Relaxed structures: Fm-3m KF(100) on Fm-3m PbSe(100)

5 cells of KF(100) on 4 of PbSe(100), with [031] along [011]; the film is strained by +4.2% and +4.2% in the plane and −1.4% along its normal. The learned potential PET-MAD placed the film on the substrate, for up to three pairs of terminations. DFT then relaxed up to 6 Å on each side of the interface, with the rest of the substrate held and the rest of the film rigid, and the same atoms of each slab alone.

The interface (35 F, 35 K, 32 Pb and 32 Se atoms), relaxed in r2SCAN+rVV10:
134
Lattice="8.6904 0 0 0 8.6904 0 0 0 53.76" pbc="T T F"
Se 4.343 4.338 6.747
Se 8.688 4.338 6.747
Se 4.343 8.683 6.747
Se 8.688 8.683 6.747
Pb 2.167 2.171 6.767
Pb 6.513 2.171 6.767
Pb 2.167 6.516 6.767
Pb 6.513 6.516 6.767
Pb 4.342 0 9.644
Pb 8.687 0 9.644
Pb 4.342 4.345 9.644
Pb 8.687 4.345 9.644
Se 2.168 2.169 9.652
Se 6.513 2.169 9.652
Se 2.168 6.514 9.652
Se 6.513 6.514 9.652
Se 0 0 12.853
Se 4.345 0 12.853
Pb 2.173 2.173 12.853
Pb 6.518 2.173 12.853
Se 0 4.345 12.853
Se 4.345 4.345 12.853
Pb 2.173 6.518 12.853
Pb 6.518 6.518 12.853
Pb 0 0 15.926
Pb 4.345 0 15.926
Se 2.173 2.173 15.926
Se 6.518 2.173 15.926
Pb 0 4.345 15.926
Pb 4.345 4.345 15.926
Se 2.173 6.518 15.926
Se 6.518 6.518 15.926
Se 0 0 18.998
Se 4.345 0 18.998
Pb 2.173 2.173 18.998
Pb 6.518 2.173 18.998
Se 0 4.345 18.998
Se 4.345 4.345 18.998
Pb 2.173 6.518 18.998
Pb 6.518 6.518 18.998
Pb 0 0 22.071
Pb 4.345 0 22.071
Se 2.173 2.173 22.071
Se 6.518 2.173 22.071
Pb 0 4.345 22.071
Pb 4.345 4.345 22.071
Se 2.173 6.518 22.071
Se 6.518 6.518 22.071
Se 4.348 0.012 25.189
Pb 2.172 2.218 25.18
Pb 6.524 2.23 25.247
Pb 2.159 6.48 25.186
Se 8.68 8.686 25.197
Se 0.003 4.347 25.258
Se 4.334 4.347 25.275
Pb 6.514 6.466 25.252
Pb 4.356 0.023 28.004
Pb 8.687 8.673 28.015
Se 2.131 2.154 28.113
Se 2.205 6.548 28.12
Se 6.576 2.165 28.187
Se 6.449 6.529 28.187
Pb 0.049 4.155 28.331
Pb 4.267 4.534 28.294
F 0.283 3.659 31.002
F 3.92 5.09 31.07
K 2.978 2.509 31.306
K 6.447 4.386 31.302
K 1.213 6.242 31.301
F 2.066 0.033 31.424
K 8.078 0.933 31.353
K 4.769 7.791 31.361
F 5.503 1.69 31.482
F 7.356 7.037 31.493
F 8.179 0.956 33.943
F 2.917 2.662 33.929
K 0.352 3.527 33.899
F 6.441 4.368 33.919
K 3.837 5.208 33.906
F 1.259 6.073 33.923
F 4.684 7.79 33.946
K 2.089 0.025 33.961
K 5.545 1.755 33.983
K 7.326 6.986 33.99
F 2.09 0.026 36.556
K 8.173 0.895 36.556
F 5.566 1.764 36.556
K 2.959 2.633 36.556
F 0.352 3.502 36.556
K 6.435 4.371 36.556
F 3.828 5.24 36.556
K 1.221 6.109 36.556
F 7.304 6.978 36.556
K 4.697 7.847 36.556
K 2.09 0.026 39.158
F 8.173 0.895 39.158
K 5.566 1.764 39.158
F 2.959 2.633 39.158
K 0.352 3.502 39.158
F 6.435 4.371 39.158
K 3.828 5.24 39.158
F 1.221 6.109 39.158
K 7.304 6.978 39.158
F 4.697 7.847 39.158
F 2.09 0.026 41.761
K 8.173 0.895 41.761
F 5.566 1.764 41.761
K 2.959 2.633 41.761
F 0.352 3.502 41.761
K 6.435 4.371 41.761
F 3.828 5.24 41.761
K 1.221 6.109 41.761
F 7.304 6.978 41.761
K 4.697 7.847 41.761
K 2.1 0.034 44.37
F 8.168 0.896 44.383
K 5.576 1.772 44.37
F 2.954 2.634 44.383
K 0.362 3.51 44.37
F 6.43 4.372 44.383
K 3.838 5.248 44.37
F 1.216 6.11 44.383
K 7.314 6.987 44.37
F 4.692 7.849 44.383
F 2.087 0.024 46.958
K 8.173 0.895 46.976
F 5.563 1.762 46.958
K 2.959 2.633 46.976
F 0.349 3.5 46.958
K 6.435 4.372 46.976
F 3.825 5.239 46.958
K 1.22 6.11 46.976
F 7.301 6.977 46.958
K 4.697 7.848 46.976

The strained slab of Fm-3m KF(100) alone (35 F and 35 K atoms), relaxed in r2SCAN+rVV10:
70
Lattice="8.6904 0 0 0 8.6904 0 0 0 28.8" pbc="T T F"
F 2.082 0.032 6.597
K 8.169 0.9 6.577
F 5.557 1.77 6.593
K 2.955 2.638 6.577
F 0.34 3.508 6.597
K 6.429 4.374 6.577
F 3.82 5.247 6.599
K 1.218 6.114 6.579
F 7.3 6.985 6.598
K 4.694 7.855 6.583
K 2.084 0.032 9.189
F 8.165 0.9 9.178
K 5.57 1.776 9.194
F 2.95 2.638 9.178
K 0.348 3.506 9.191
F 6.419 4.369 9.179
K 3.824 5.245 9.191
F 1.21 6.112 9.181
K 7.299 6.979 9.192
F 4.689 7.856 9.18
F 2.089 0.028 11.803
K 8.172 0.897 11.803
F 5.565 1.766 11.803
K 2.958 2.635 11.803
F 0.351 3.504 11.803
K 6.434 4.373 11.803
F 3.827 5.242 11.803
K 1.22 6.111 11.803
F 7.303 6.98 11.803
K 4.696 7.849 11.803
K 2.089 0.028 14.405
F 8.172 0.897 14.405
K 5.565 1.766 14.405
F 2.958 2.635 14.405
K 0.351 3.504 14.405
F 6.434 4.373 14.405
K 3.827 5.242 14.405
F 1.22 6.111 14.405
K 7.303 6.98 14.405
F 4.696 7.849 14.405
F 2.089 0.028 17.008
K 8.172 0.897 17.008
F 5.565 1.766 17.008
K 2.958 2.635 17.008
F 0.351 3.504 17.008
K 6.434 4.373 17.008
F 3.827 5.242 17.008
K 1.22 6.111 17.008
F 7.303 6.98 17.008
K 4.696 7.849 17.008
K 2.099 0.036 19.617
F 8.167 0.898 19.63
K 5.575 1.774 19.617
F 2.953 2.636 19.63
K 0.36 3.512 19.617
F 6.429 4.374 19.63
K 3.837 5.25 19.617
F 1.215 6.112 19.63
K 7.313 6.989 19.617
F 4.691 7.851 19.63
F 2.086 0.026 22.206
K 8.172 0.897 22.224
F 5.562 1.764 22.206
K 2.958 2.635 22.224
F 0.348 3.502 22.206
K 6.434 4.374 22.224
F 3.824 5.24 22.206
K 1.219 6.112 22.224
F 7.3 6.979 22.206
K 4.696 7.85 22.224
